Relaxed surfaces of Sr7Mn4O15 (P21/c)

Miller indices refer to the conventional cell with roughly a = 6.8 Å, b = 9.6 Å, c = 10.4 Å, beta = 91.9°. A slab's termination, or an adsorbate's site, needn't be the most stable one. Unless it was free, the lattice is the bulk crystal's, which may come from another functional.

A (112) slab (24 Mn, 90 O and 42 Sr atoms), relaxed in r2SCAN+U with the first 62 atoms held:
156
Lattice="11.8002 0 0 -3.7216 15.4161 0 0 0 27.1547" pbc="T T F"
O 2.285 12.654 11.445
Sr 8.051 3.063 11.534
O 0.29 10.771 11.534
O -1.704 8.888 11.623
O 5.182 4.039 11.81
O 6.991 12.244 11.929
Sr -0.259 13.417 11.89
Sr 6.455 15.007 11.929
Sr 7.652 9.765 11.965
O -2.181 11.538 12
O -2.825 14.208 11.966
Sr 2.864 5.01 12.115
Sr 4.62 1.53 12.445
Mn 1.908 10.931 12.427
O 0.889 3.561 12.705
O 10.164 4.241 12.739
O 0.358 6.248 12.674
O 4.355 13.978 12.654
Sr 9.366 6.787 12.806
Mn 8.437 12.575 12.995
Mn 10.988 2.532 13.056
O 7.28 5.271 13.083
O 1.847 14.796 13.15
Mn 2.772 13.222 13.213
O 3.575 11.335 13.297
O 2.738 0.322 13.355
O 0.18 1.004 13.406
O 6.856 7.989 13.392
Sr 4.219 8.712 13.406
O 1.582 9.436 13.421
O 9.422 1.686 13.458
O 4.863 6.09 13.516
Mn 5.666 4.202 13.6
O 6.591 2.629 13.663
O 1.158 12.154 13.73
Mn 0.001 4.85 13.818
Mn -2.55 14.893 13.757
Sr -0.928 10.638 14.007
O 8.08 11.177 14.139
O -1.726 13.184 14.074
O 7.549 13.864 14.108
O 4.083 3.447 14.159
Sr 7.54 0.479 14.368
Mn 6.53 6.493 14.386
Sr 5.574 12.415 14.698
O -0.537 3.217 14.847
O -1.182 5.886 14.813
Sr 0.786 7.659 14.848
Sr 1.983 2.418 14.884
Sr 8.697 4.007 14.923
O 1.447 5.181 14.884
O 3.256 13.386 15.003
O -1.658 8.537 15.19
O 8.148 6.654 15.279
Sr 0.387 14.362 15.279
O 6.153 4.77 15.368
Sr 7.598 9.3 15.635
O -2.483 15.338 15.555
Sr 3.709 5.648 15.71
O 3.049 8.126 15.674
O 5.032 10.09 15.711
Sr 2.513 10.89 15.674
O 9.794 1.151 7.813
O 9.177 7.896 8.017
Sr 0.078 7.448 8.081
Sr 7.344 2.081 8.3
O 4.92 2.789 8.282
Sr 2.499 3.457 8.281
O 5.648 0.223 8.422
O 2.882 0.936 8.369
Sr 6.595 9.12 8.732
Sr 8.525 5.682 8.803
Mn 6.016 14.995 8.814
O 4.256 10.309 8.929
O 0.329 2.649 9.046
O 1.46 5.659 8.987
O 4.763 7.592 9.032
O 2.22 8.31 8.989
O 5.954 13.278 9.124
Mn 4.342 1.085 9.166
Mn 3.098 6.598 9.213
Sr 1.391 10.932 9.248
O 9.484 3.414 9.34
Mn 10.546 1.939 9.367
O -0.569 9.346 9.373
O 6.749 4.382 9.63
O 7.57 15.381 9.557
O 3.977 4.993 9.654
O -0.968 12.079 9.674
Mn 9.538 8.318 9.767
O 8.749 10.175 9.754
Sr 8.461 12.8 9.844
O 8.674 0.435 9.955
Mn 5.14 3.55 9.987
O -1.318 6.695 9.958
Mn 3.852 8.916 10.027
O 7.939 7.559 10.346
O 6.083 1.903 10.428
O 3.515 2.486 10.363
O 0.302 15.314 10.51
Sr -0.277 4.591 10.567
Mn -1.346 10.577 10.618
Sr 2.777 14.858 10.597
Sr 1.508 1.027 10.816
Sr 4.742 11.763 10.918
O 2.733 10.044 11.046
Sr 5.828 6.498 11.139
O 5.401 9.304 11.05
O 10.833 2.038 11.232
O 3.314 7.355 11.269
Sr 0.854 8.189 11.306
O 5.696 7.434 15.742
Sr 10.715 0.891 15.853
Mn 9.785 6.861 16.217
Sr -3.045 12.75 16.233
O 8.333 2.145 16.434
O 0.522 9.802 16.373
O 5.035 14.814 16.415
O 6.242 0.209 16.499
Sr 5.481 2.654 16.479
O 3.281 1.159 16.739
Mn 4.478 8.407 16.816
O -1.877 10.757 16.751
Mn 3.26 13.824 16.83
Sr 0.153 4.614 16.861
O -0.308 7.168 17.045
O 2.618 3.866 17.069
Mn -1.093 9.139 17.063
O 6.713 11.727 17.12
O 1.637 13.107 17.139
O 9.385 5.226 17.242
O 4.227 12.293 17.256
Mn 1.734 0.03 17.357
O 9.057 8.056 17.423
Mn 5.225 10.721 17.377
O -1.034 13.938 17.379
O 0.727 2.007 17.469
Mn 7.872 0.739 17.596
Sr 6.978 6.826 17.673
O 6.047 9.115 17.785
O 3.599 9.763 17.793
O 4.13 7.012 17.855
O 8.193 14.677 17.92
Mn 2.689 2.361 18.002
Sr 1.682 8.324 18.112
Sr -0.12 11.738 18.064
Sr 5.926 13.733 18.363
Sr 8.675 3.316 18.5
O 3.572 14.581 18.54
O 9.479 1.022 18.619
O 6.833 1.885 18.551
Sr 4.894 0.189 18.683
O 4.23 2.584 18.736
O -0.411 9.459 18.724
O 2.295 0.686 19.053
Sr -0.076 1.009 19.432

A (12-3) slab (32 Mn, 120 O and 56 Sr atoms, net moment 2 μB), relaxed in r2SCAN+U with the first 84 atoms held:
208
Lattice="15.5685 0 0 -0.2724 16.6955 0 0 0 26.6797" pbc="T T F"
Sr 0.075 3.819 11.321
Mn 4.123 8.072 11.443
O 13.931 1.986 11.543
Sr 11.136 12.927 11.569
O 2.284 8.137 11.724
O 4.294 9.879 11.749
Mn 2.003 14.436 11.688
Sr 12.201 0.027 11.925
Mn 12.503 3.415 11.907
Sr 13.631 10.036 11.875
Mn 7.793 12.501 11.94
O 7.292 1.022 12.015
Sr 9.205 2.81 12.029
O 11.118 4.598 12.044
O 0.535 6.103 11.953
O 11.594 8.358 11.987
O 9.069 11.158 12.029
Sr 8.38 15.676 11.96
Sr 6.209 5.592 12.134
Sr 9.758 6.639 12.099
Mn 10.344 9.814 12.119
O 6.544 13.957 12.072
O 2.034 16.212 12.106
Mn 5.908 2.205 12.152
Sr 4.507 12.279 12.184
O 13.844 12.436 12.31
O 0.285 14.178 12.335
Mn 0.566 7.879 12.37
O 4.479 3.633 12.516
Sr 7.002 9.388 12.49
Mn 14.015 14.243 12.616
Sr 2.767 1.8 12.737
O 0.525 9.815 12.942
Sr 4.741 15.765 12.852
O 13.603 4.37 13.032
O 4.535 7.609 13.161
O 14.385 7.877 13.202
O 14.159 16.147 13.224
O 9.936 0.511 13.316
O 11.927 2.322 13.3
Sr 2.842 5.619 13.34
O 2.705 13.967 13.34
O 12.224 14.417 13.285
O 9.324 8.917 13.38
O 11.316 10.728 13.364
O 8.756 13.518 13.395
O 6.867 3.362 13.477
O 1.149 3.63 13.519
O 6.821 11.787 13.456
O 7.649 6.869 13.648
O 5.158 1.424 13.738
Sr 0.67 12.169 13.827
Sr 2.916 9.439 13.942
Mn 6.964 13.691 14.064
Sr 14.25 1.851 14.19
O 1.205 7.606 14.164
Mn 5.117 3.36 14.309
O 5.126 13.757 14.344
O 7.135 15.499 14.37
Sr 15.043 5.647 14.546
Mn 15.344 9.034 14.528
Sr 0.904 15.655 14.496
Mn 10.908 1.425 14.561
Sr 11.494 4.6 14.581
O 10.134 6.641 14.636
O 3.377 11.723 14.574
O 14.436 13.977 14.608
O 12.183 0.081 14.65
O 9.658 2.881 14.693
O 5.148 5.136 14.727
Sr 12.047 8.429 14.65
O 13.959 10.217 14.665
Sr 12.599 12.258 14.72
Mn 13.186 15.433 14.74
Sr 7.621 1.203 14.805
Mn 8.749 7.824 14.773
Sr 9.051 11.212 14.755
O 1.39 1.36 14.931
O 3.4 3.102 14.956
Mn 3.408 13.499 14.991
O 7.321 9.253 15.137
Sr 9.844 15.007 15.111
Mn 1.561 3.167 15.237
Sr 5.609 7.42 15.358
O 10.23 15.372 7.863
O 8.691 5.01 8.222
O 13.651 12.954 8.175
O 2.893 2.17 8.324
O 6.323 8.066 8.297
O 10.42 9.25 8.339
Sr 12.359 11.147 8.305
O 0.728 8.57 8.393
Sr 8.659 7.358 8.566
O 1.74 12.285 8.559
Sr 12.495 14.84 8.581
O 5.151 15.986 8.72
Sr 10.353 0.777 8.925
O 15.059 2.443 9.022
Mn 1.381 2.624 9.006
O 10.665 12.997 9.021
O 13.079 0.594 9.225
Mn 14.815 8.893 9.214
O 6.182 5.465 9.255
Sr 5.418 10.163 9.338
Mn 9.568 14.536 9.268
Sr 10.758 4.502 9.421
Mn 5.353 7.074 9.386
O 12.971 8.68 9.367
O 4.242 12.217 9.417
Sr 6.826 0.945 9.457
O 8.828 2.718 9.458
Mn 7.727 4.238 9.489
O 1.693 4.306 9.456
O 3.859 8.322 9.478
Sr 9.117 11.102 9.507
Sr 6.045 14.086 9.535
O 8.196 15.834 9.48
Sr 3.134 16.637 9.528
Mn 2.75 13.193 9.599
Sr 1.778 6.719 9.669
O 10.962 6.84 9.735
Mn 13.438 2.206 9.806
O 14.92 10.527 9.774
Sr 4.194 3.772 9.874
Mn 11.135 8.654 9.891
Sr 1.97 10.234 9.894
Sr 15.205 12.939 9.856
O 1.429 14.731 9.895
O 13.27 4.162 10.311
O 11.595 2.304 10.529
O 8.624 13.377 10.544
O 10.556 15.347 10.542
O 1.539 1.85 10.588
O 6.457 3.233 10.613
O 11.324 10.531 10.614
O 15.222 7.994 10.68
O 9.374 8.803 10.683
O 6.836 11.466 10.722
O 4.043 6.183 10.781
O 8.459 5.039 10.895
O 5.972 7.881 10.878
O 3.744 14.45 10.9
O 13.587 14.78 10.919
Sr -0.231 16.526 10.883
O 4.745 1.296 11.077
Sr 13.232 6.551 11.215
O 2.085 12.486 11.153
Sr 8.007 4.727 15.467
O 3.372 15.455 15.54
O 0.954 9.914 15.625
O 15.273 3.376 15.829
O 12.876 6.08 15.848
O 7.365 13.266 15.821
O 1.682 13.51 15.805
O 1.668 5.074 15.904
Sr 5.832 11.221 15.871
O 9.938 0.726 16.048
O 6 3.261 16.02
O 14.81 7.994 16.046
O 9.703 8.973 16.048
O 14.131 16.462 15.978
O 4.036 9.281 16.136
O 10.44 12.57 16.095
O 12.329 14.57 16.136
O 11.891 2.374 16.167
O 7.994 7.066 16.356
Sr 5.718 15.054 16.548
Mn 10.017 2.624 16.739
Sr 1.485 7.432 16.709
O 6.222 0.702 16.821
O 4.013 13.229 16.784
Sr 3.677 1.01 16.854
O 10.345 4.406 17.043
Sr 3.95 4.492 17.034
Mn 8.08 9.001 17.047
Sr 2.341 11.321 17.127
Mn 2.712 14.741 17.101
O 1.846 2.914 17.196
Mn 13.526 7.057 17.193
O 12.448 8.536 17.162
Sr 14.41 10.317 17.216
O 8.112 10.808 17.228
O 12.866 12.157 17.212
Sr 14.962 13.832 17.153
Sr 11.719 16.681 17.176
Sr 0.246 1.079 17.346
O 8.224 2.678 17.274
Mn 0.392 4.175 17.311
O 1.252 15.769 17.306
O 3.97 6.987 17.399
Mn 11.419 13.318 17.39
Mn 6.438 2.311 17.455
O 15.103 5.772 17.455
Sr 10.346 6.802 17.488
O 10.234 14.78 17.603
Mn 4.398 8.63 17.726
Sr 12.838 4.146 17.775
O 6.06 8.918 17.765
Sr 10.762 10.233 17.962
O 0.315 11.926 17.953
Sr 8.57 13.018 17.979
O 3.798 15.592 18.127
O 4.941 2.621 18.293
O 15.008 3.195 18.419
O 12.614 6.35 18.514
O 8.999 8.598 18.497
O 3.34 9.438 18.681
O 10.702 12.457 18.769

A (010) slab (16 Mn, 60 O and 28 Sr atoms), relaxed in r2SCAN+U with the first 52 atoms held:
104
Lattice="6.8208 0 0 0.3347 10.3723 0 0 0 34.0485" pbc="T T F"
O 2.339 1.201 12.515
O 0.13 2.555 12.698
Sr 6.071 8.329 13.168
Mn 0.541 0.769 13.326
Mn 1.992 2.892 13.357
O 1.438 6.87 13.416
Sr 3.577 5.544 13.517
O 1.556 9.511 13.89
O 5.725 0.497 14.086
O 3.67 2.986 14.109
O 5.893 5.683 14.182
O 3.838 8.172 14.16
O 1.388 4.325 14.379
Sr 3.409 0.358 14.751
O 1.271 1.684 14.852
Mn 0.709 5.955 14.943
Mn 2.16 8.078 14.911
Sr 5.904 3.142 15.1
O 0.298 7.741 15.571
O 2.506 6.387 15.754
O 2.61 9.089 16.364
Sr 0 0 16.542
O 0.167 5.186 16.542
Sr 4.846 6.926 16.516
Sr 2.309 3.447 16.567
O 4.545 1.283 16.719
O 4.649 3.985 17.329
O 6.858 2.632 17.512
Sr 1.252 7.23 17.983
Mn 6.447 4.418 18.14
Mn 4.996 2.295 18.172
O 5.884 8.689 18.231
Sr 3.746 10.014 18.332
O 5.767 6.047 18.704
O 3.318 2.2 18.923
O 1.263 4.689 18.901
O 3.485 7.386 18.975
O 1.43 9.875 18.997
O 5.6 0.861 19.193
Sr 3.579 4.828 19.566
O 5.717 3.502 19.667
Mn 5.163 7.481 19.726
Mn 6.614 9.604 19.757
Sr 1.084 2.044 19.915
O 7.025 7.818 20.385
O 4.817 9.171 20.568
O 4.713 6.469 21.178
Sr 2.477 8.633 21.331
O 0 0 21.356
Sr 4.679 1.739 21.381
Sr 0.167 5.186 21.356
O 2.443 3.903 21.534
O 4.72 3.911 7.864
O 6.872 2.77 8.122
Sr 1.087 7.354 8.555
Mn 6.368 4.453 8.675
O 5.873 8.69 8.7
Sr 3.82 9.966 8.726
Mn 5.136 2.41 8.78
O 5.667 6.113 8.943
O 1.144 4.99 9.296
O 3.444 2.032 9.355
O 3.375 7.499 9.401
O 5.676 0.82 9.509
O 1.532 9.75 9.474
Sr 3.458 4.883 9.771
O 5.685 3.545 10.147
Mn 5.101 7.49 10.056
Mn 6.641 9.594 10.146
Sr 1.18 1.964 10.238
O 6.982 7.783 10.796
O 4.811 9.214 10.956
O 4.663 6.424 11.492
O 6.819 0.014 11.744
Sr 2.494 8.615 11.706
Sr 4.684 1.646 11.809
Sr 0.174 5.214 11.824
O 2.419 3.896 11.879
O 2.342 1.243 22.23
O 0.109 2.551 22.283
Sr 6.037 8.357 22.763
Mn 0.522 0.79 22.944
Mn 1.925 2.936 23
O 1.348 6.956 23.045
Sr 3.469 5.617 23.082
O 5.658 0.518 23.597
O 1.499 9.572 23.625
O 3.783 8.179 23.778
O 3.523 3.156 23.904
O 1.178 4.408 23.857
O 5.713 5.835 23.914
O 1.189 1.777 24.539
Mn 2.107 8.079 24.585
Sr 3.438 0.481 24.663
Sr 5.814 3.141 24.73
Mn 0.55 6 24.651
O 2.481 6.295 25.343
O 7.028 7.801 25.258
Sr 4.727 7.17 25.882
Sr 0.334 10.322 25.879
Sr 2.177 3.866 25.974
O 2.695 9.018 26.006
O 6.868 5.054 26.132
O 5.024 1.434 26.236

A (111) slab (24 Mn, 90 O and 42 Sr atoms), relaxed in r2SCAN+U with the first 58 atoms held:
156
Lattice="11.8002 0 0 4.136 11.9029 0 0 0 29.948" pbc="T T F"
O 6.856 11.703 11.989
O 10.164 7.939 12.548
O 7.28 9.025 12.55
O 12.689 7.283 12.729
O 4.863 9.939 12.703
Sr 4.62 5.273 13.122
Sr 10.177 3.271 13.242
Mn 10.988 6.417 13.386
Mn 5.666 8.173 13.377
Mn 11.801 8.857 13.38
Mn 6.53 10.595 13.402
O 6.006 0.885 13.522
O 0.896 2.523 13.528
Sr 12.587 11.848 13.474
Sr 3.462 1.749 13.705
O 6.591 6.7 13.932
O 9.422 5.741 14.034
O 10.619 10.154 13.999
O 10.713 0.648 14.111
O 4.083 7.632 14.145
O 11.98 5.077 14.2
O 8.148 11.028 14.2
O 8.077 2.522 14.254
O 13.247 9.506 14.288
O 1.541 0 14.401
O 2.738 4.413 14.365
O 5.569 3.454 14.467
Sr 8.697 8.405 14.694
O 11.263 7.631 14.871
O 6.153 9.269 14.877
Sr 3.709 10.209 14.925
Mn 12.158 1.297 15.019
Mn 6.494 1.981 15.022
Mn 12.972 3.737 15.013
Mn 9.765 11.462 14.997
Sr 13.783 6.883 15.157
Sr 7.54 4.881 15.277
O 7.297 0.215 15.696
O 11.271 2.871 15.67
O 4.879 1.129 15.849
O 1.995 2.215 15.852
O 9.44 10.354 16.411
O 11.802 0.33 16.544
Sr 4.109 3.712 16.625
O 13.039 4.725 16.58
Sr 10.721 5.742 16.563
Sr 12.077 9.663 16.625
Sr 6.93 11.68 16.589
Sr 9.296 1.681 16.686
O 6.978 2.698 16.67
O 8.215 7.093 16.705
Sr 5.423 7.647 16.661
O 14.713 8.972 16.839
O 6.222 5.209 17.398
O 3.338 6.295 17.4
O 8.746 4.553 17.579
O 12.721 7.208 17.553
Sr 12.477 2.543 17.972
O 3.94 10.362 7.551
O 11.169 11.64 7.914
O 4.718 0.522 7.954
Sr 8.597 8.03 8.414
Mn 6.304 1.361 8.468
Sr 12.262 2.884 8.567
Sr 2.508 5.928 8.613
O 9.919 3.705 8.715
O 4.901 5.262 8.748
Mn 3.198 9.044 8.673
O 10.361 1.049 8.837
Mn 9.653 10.938 8.771
Mn 15.667 11.638 8.765
Sr 7.405 4.502 8.96
O 4.473 7.854 9.101
O 10.468 9.338 9.122
O 7.883 2.034 9.274
O 2.723 3.509 9.311
O 8.034 10.202 9.332
O 1.098 0.613 9.424
O 5.433 2.766 9.406
O 13.611 8.194 9.384
O 12.104 5.231 9.461
O 9.508 6.212 9.643
O 6.873 7.045 9.665
Sr 12.552 11.185 9.826
Sr 3.446 1.078 9.917
Mn 9.518 2.326 10.036
Mn 4.309 4.02 10.119
Mn 5.211 6.463 10.142
O 15.162 10.516 10.096
Mn 10.449 4.733 10.161
O 5.914 0.021 10.264
Sr 11.517 7.598 10.399
Sr 6.01 9.552 10.395
O 11.235 2.924 10.779
O 3.46 5.673 10.817
O 8.827 3.853 10.998
O 5.951 4.908 11.022
O 9.228 1.126 11.427
Sr 6.66 2.425 11.652
O 3.953 3.027 11.655
O 5.174 7.496 11.717
Sr 13.263 4.389 11.786
O 10.92 5.419 11.841
Sr 8.109 6.392 11.827
Sr 14.632 8.489 11.847
Sr 11.926 0.574 11.87
O 12.194 9.811 11.855
Sr 9.326 10.328 11.879
Sr 6.237 0.514 18.059
Mn 7.028 3.667 18.235
Mn 13.535 5.462 18.208
Mn 7.848 6.102 18.215
Mn 14.38 7.874 18.241
Sr 8.599 9.109 18.259
O 6.212 9.955 18.321
O 12.859 11.653 18.352
Sr 15.472 10.922 18.492
O 2.684 4.023 18.754
O 6.667 7.338 18.92
O 8.056 2.331 18.98
O 5.483 2.997 18.953
O 11.916 4.936 18.972
O 4.184 8.303 19.049
O 10.844 9.828 19.026
O 10.606 1.621 19.112
O 9.3 6.772 19.138
O 8.329 11.601 19.051
O 1.681 0.661 19.211
O 13.509 9.167 19.23
Sr 4.728 5.68 19.633
Sr 9.824 4.029 19.845
O 7.365 4.849 19.751
O 14 6.548 19.756
Sr 11.532 7.573 19.803
Mn 9.071 0.993 19.893
Mn 5.812 8.767 19.862
Mn 12.363 10.495 19.923
Mn 6.761 11.161 19.91
Sr 3.308 2.228 20.356
O 7.302 0.205 20.506
O 7.537 9.316 20.531
O 5.064 10.322 20.633
O 13.987 11.359 20.66
Sr 6.894 2.61 21.146
Sr 9.524 10.718 21.148
Sr 7.786 6.928 21.183
Sr 14.872 8.968 21.231
Sr 11.915 0.887 21.284
O 9.267 2.115 21.334
Sr 12.844 4.977 21.291
O 5.401 7.618 21.252
O 3.202 0.044 21.428
O 1.254 2.845 21.447
O 11.999 9.452 21.373
O 4.831 3.912 21.489
O 10.278 5.985 21.477

A (031) slab (32 Mn, 120 O and 56 Sr atoms, net moment 1.3 μB), relaxed in r2SCAN+U with the first 76 atoms held:
208
Lattice="6.8208 0 0 1.004 32.5729 0 0 0 27.8485" pbc="T T F"
O 5.6 4.453 11.603
O 1.095 3.098 11.817
O 4.713 10.397 11.842
Sr 1.084 5.796 11.943
O 5.319 29.551 11.965
O 1.723 19.094 12.112
Mn 0.876 15.385 12.158
Mn 1.043 20.818 12.17
O 7.453 22.71 12.242
O 5.215 26.789 12.182
O 4.005 17.735 12.25
Sr 6.988 9.224 12.391
Sr 7.49 25.511 12.391
O 3.15 0.713 12.532
O 7.527 28.312 12.541
Mn 6.279 3.063 12.624
O 2.945 24.232 12.601
Mn 7.116 30.204 12.613
O 6.437 31.927 12.67
Sr 6.071 12.652 12.839
O 2.841 21.471 12.817
O 2.443 8.051 12.94
O 6.06 15.351 12.965
Mn 4.828 1.026 13.222
O 1.556 13.996 13.179
Sr 6.238 18.178 13.151
O 1.606 16.711 13.346
Mn 5.665 28.185 13.27
O 1.932 30.688 13.259
Sr 4.679 5.939 13.434
Sr 5.181 22.211 13.386
O 4.482 2.89 13.527
O 1.438 11.332 13.507
Sr 3.744 15.415 13.641
O 6.69 1.543 13.752
O 3.838 12.796 13.833
O 6.821 4.27 13.924
O 7.323 20.556 13.924
Sr 4.248 31.017 13.853
Sr 3.577 10.095 13.995
O 3.987 28.316 14.016
O 6.951 6.997 14.096
Sr 4.081 25.698 14.207
O 2.339 5.65 14.322
O 6.386 29.78 14.341
Sr 2.142 2.601 14.414
Sr 2.644 18.902 14.462
O 6.219 24.402 14.503
Mn 1.992 7.514 14.627
O 5.893 10.425 14.59
Mn 2.16 12.928 14.578
Sr 1.586 22.935 14.697
O 6.269 27.117 14.67
O 4.378 0.489 14.908
O 1.765 25.762 14.884
O 4.984 19.642 15.032
Sr 1.754 28.46 15.009
Mn 0.541 5.477 15.224
O 1.388 9.186 15.179
Mn 0.709 10.909 15.236
O 4.88 16.88 15.248
O 3.67 7.827 15.317
O 7.119 12.801 15.308
Sr 7.155 15.602 15.457
Sr 7.657 31.888 15.457
O 7.192 18.403 15.607
O 3.82 23.377 15.598
O 2.61 14.324 15.667
Mn 6.781 20.295 15.679
O 6.102 22.018 15.736
Mn 6.949 25.727 15.69
Sr 5.736 2.744 15.905
O 2.506 11.562 15.883
O 5.725 5.442 16.031
O 3.112 30.715 16.006
O 1.221 4.087 16.245
O 3.328 32.382 7.062
Sr 4.291 30.009 7.566
O 0.583 7.81 7.897
O 2.01 29.283 7.857
Sr 3.919 12.743 8.098
O 7.516 26.867 8.2
O 2.862 25.617 8.303
Mn 2.48 27.503 8.306
O 5.972 11.617 8.439
O 5.857 14.331 8.493
Sr 3.364 22.42 8.547
Mn 1.903 0.225 8.584
Sr 2.357 6.214 8.584
Sr 1.118 10.13 8.688
O 5.16 20.985 8.749
O 6.326 30.392 8.661
O 1.584 13.105 8.793
O 6.205 17.246 8.823
O 4.699 6.918 8.946
O 0.251 0.421 9.01
Sr 1.244 15.625 8.975
Mn 1.267 30.576 8.988
O 4.482 4.157 9.147
O 4.067 28.076 9.155
Mn 1.243 25.503 9.269
O 2.902 1.288 9.403
Mn 6.531 7.528 9.45
Sr 6.556 3.11 9.495
O 6.93 5.581 9.496
O 3.476 10.695 9.459
Mn 6.639 13.009 9.49
O 3.186 31.29 9.483
Sr 7.225 19.23 9.557
O 5.879 9.244 9.709
O 2.625 17.921 9.806
O 6.411 25.112 9.938
Sr 6.476 22.599 9.981
O 1.936 23.869 10.007
Sr 6.335 28.095 10.033
Mn 5.221 10.91 10.135
Mn 5.011 5.589 10.181
O 1.328 7.969 10.28
O 4.855 12.804 10.418
Sr 5.039 15.769 10.434
O 1.811 21.246 10.38
Sr 5.549 32.065 10.389
Sr 4.085 25.421 10.465
O 1.819 26.663 10.537
O 7.063 11.451 10.724
Sr 3.943 19.888 10.73
Sr 3.667 8.4 10.772
O 7.129 14.254 10.833
O 4.206 22.795 10.811
O 3.313 5.678 10.947
O 0.965 30.478 10.864
Sr 3.426 3.092 11.085
O 7.26 16.94 11.066
O 2.652 15.569 11.209
O 5.721 7.068 11.317
Sr 2.497 12.449 11.321
O 5.559 1.723 11.426
Mn 2.317 17.415 11.525
O 6.208 20.356 11.541
Mn 2.512 22.858 11.521
Sr 2.962 28.76 11.466
Sr 0.887 0.272 11.737
Sr 5.945 8.309 16.146
Mn 5.33 18.252 16.346
O 1.626 20.792 16.337
Mn 5.489 23.714 16.285
O 1.267 6.806 16.43
Sr 4.894 12.212 16.443
O 1.034 1.46 16.461
Sr 5.311 28.557 16.523
O 5.15 25.56 16.611
Sr 3.412 5.506 16.782
O 7.358 24.196 16.753
O 3.475 2.838 16.908
O 6.922 10.638 16.95
O 7.482 26.874 17.008
O 3.654 18.371 17.121
Sr 3.941 21.113 17.114
O 7.55 29.666 17.107
Sr 3.131 0.159 17.186
Sr 3.77 15.653 17.321
Sr 2.28 9.122 17.449
O 6.085 19.848 17.415
O 2.944 28.329 17.407
O 5.919 14.199 17.509
Mn 1.727 2.974 17.642
O 5.895 17.101 17.634
Sr 2.818 25.032 17.562
Mn 2.575 30.192 17.718
O 1.456 15.935 17.814
Sr 1.421 13.047 17.878
Sr 1.364 18.434 17.981
O 5.116 23.246 18.013
Sr 7.267 22.004 18.226
O 1.838 31.857 18.186
Sr 0.178 5.579 18.327
O 4.663 9.695 18.317
Mn 1.192 28.06 18.332
O 6.653 2.971 18.392
O 4.307 30.399 18.402
O 5.267 0.58 18.5
Mn 0.268 1.047 18.456
O 4.692 6.724 18.593
O 2.305 4.361 18.703
O 3.724 13.191 18.705
O 6.849 8.342 18.824
O 2.067 1.65 18.92
Mn 6.655 10.371 18.885
Mn 6.789 15.903 18.876
Sr 6.646 25.405 18.91
O 3.131 19.861 19.15
O 6.248 28.023 19.065
Sr 6.619 30.756 19.127
Sr 4.227 2.719 19.233
O 1.588 10.701 19.223
Mn 5.413 13.781 19.2
O 1.564 23.745 19.2
Mn 5.102 8.237 19.343
O 1.982 26.745 19.311
O 1.857 29.458 19.407
O 5.906 11.988 19.451
O 4.943 15.548 19.54
Sr 4.804 18.04 19.596
Sr 3.881 28.278 19.721
O 7.123 14.349 19.762
O 7.097 17.312 19.911
Sr 3.678 11.146 20.168
O 4.503 8.804 20.788
